Relaxed structures: Zn0.6875Cd0.3125Se/Zn0.5Mg0.5S0.9375Te0.0625 on GaAs(001)

Each layer is strained to the substrate's lattice, and an alloy is one quasirandom cell.

Bulk Zn0.5Mg0.5S0.9375Te0.0625, strained in its (001) plane (8 Mg, 15 S, 1 Te and 8 Zn atoms), relaxed in r2SCAN+rVV10:
32
Lattice="7.9917 0 0 0 7.9917 0 0 0 10.8414" pbc="T T T"
Zn 4.02 0.033 0.72
Mg 4.023 3.957 0.724
Zn 7.962 0.155 0.839
Zn 7.961 3.843 0.856
S 2.02 0.096 2.014
S 5.966 0.023 2.086
S 1.959 3.912 2.086
S 6.029 3.979 2.16
Zn 1.976 1.977 3.385
Zn 6.007 1.975 3.393
Mg 1.982 6.024 3.352
Zn 6.017 6.023 3.383
S 3.991 1.997 4.593
S 7.987 1.945 4.683
S 4.054 5.997 4.682
S 7.933 6.067 4.74
Zn 7.956 0.032 6.048
Mg 3.999 0.056 6.01
Mg 4.047 3.941 6.011
Mg 7.989 3.991 6.07
S 1.946 0.032 7.335
S 6.022 0.103 7.403
S 2.044 3.939 7.398
S 5.985 3.891 7.475
Mg 2.163 5.999 8.671
Mg 5.85 6.01 8.683
Mg 1.968 1.96 8.849
Zn 6.008 1.968 8.858
S 4.053 1.93 10.173
S 7.916 2.001 10.248
Te 0.01 5.99 10.277
S 4.001 6.053 10.256

A superlattice of the two layers (6 Cd, 10 Mg, 23 S, 24 Se, 1 Te and 32 Zn atoms), relaxed in r2SCAN:
96
Lattice="7.9917 0 0 0 7.9917 0 0 0 34.1882" pbc="T T T"
Zn 7.97 3.983 0.745
Zn 7.969 7.982 0.715
Zn 4.014 4.007 0.754
Cd 4.015 7.967 0.753
Se 1.992 4.008 2.178
Se 5.998 4.004 2.226
Se 1.874 7.983 2.247
Se 6.116 7.985 2.297
Zn 1.962 2.011 3.624
Zn 6.028 2.013 3.669
Zn 1.959 5.985 3.654
Zn 6.036 5.984 3.706
Se 3.98 1.914 5.007
Se 3.975 6.094 5.045
Se 0.016 2.016 5.127
Se 0.029 5.98 5.177
Zn 0.027 0.026 6.583
Zn 3.966 0.029 6.574
Zn 0.027 3.974 6.593
Cd 3.951 3.988 6.607
Se 5.99 0.009 7.965
Se 1.997 0.112 8.084
Se 6.105 4.002 8.072
Se 1.871 3.897 8.195
Zn 1.953 1.986 9.72
Cd 6.038 1.977 9.724
Cd 1.954 6.03 9.712
Cd 6.051 6.029 9.716
Se 3.889 2.098 11.226
Se 4.001 5.896 11.338
Se 0.103 1.976 11.37
Se 0.007 6.014 11.484
Cd 3.98 0.035 12.842
Zn 0.024 3.969 12.842
Zn 3.971 3.969 12.829
Zn 0.027 0.027 12.872
Se 2.001 3.989 14.316
Se 5.99 3.977 14.263
Se 1.9 0.006 14.426
Se 6.098 0.014 14.376
Zn 6.018 5.969 15.745
Zn 1.974 2.022 15.799
Zn 6.019 2.022 15.758
Zn 1.973 5.971 15.792
Se 4.012 1.974 17.166
Se 7.975 2.032 17.238
Se 4.008 6.027 17.168
Se 7.979 5.968 17.234
Zn 4.014 0.013 18.627
Zn 7.974 0.012 18.634
Mg 4.007 3.993 18.706
Zn 7.975 3.993 18.703
S 1.994 0.046 19.901
S 1.929 3.964 20.015
S 6 7.981 19.956
S 6.062 4.011 20.059
Zn 1.959 1.969 21.26
Zn 6.033 1.969 21.27
Mg 1.966 6.036 21.325
Zn 6.022 6.026 21.324
S 3.997 1.997 22.477
S 7.991 1.932 22.608
S 4.056 5.999 22.626
S 7.925 6.056 22.712
Mg 4.024 0.067 23.943
Zn 7.966 0.031 24.016
Mg 4.024 3.933 23.951
Mg 7.968 3.962 24.028
S 1.973 0.045 25.292
S 6.026 0.105 25.37
S 2.033 3.949 25.366
S 5.963 3.895 25.442
Mg 2.153 6.019 26.657
Mg 5.851 6.021 26.675
Mg 1.982 1.966 26.83
Zn 6.008 1.968 26.846
S 4.056 1.925 28.177
S 7.928 1.974 28.235
Te 0.009 5.996 28.289
S 3.998 6.063 28.25
Zn 4.022 0.033 29.601
Mg 4.025 3.963 29.569
Zn 7.966 0.154 29.73
Zn 7.968 3.816 29.688
S 2.027 0.1 30.936
S 1.963 3.892 30.922
S 5.964 0.027 31.005
S 6.036 3.952 30.992
Mg 1.958 5.977 32.219
Zn 1.999 2.012 32.31
Zn 5.995 2.007 32.319
Zn 6.022 5.967 32.256
S 4.041 5.872 33.515
S 7.99 1.989 33.617
S 3.997 2.104 33.566
S 7.934 5.986 33.627
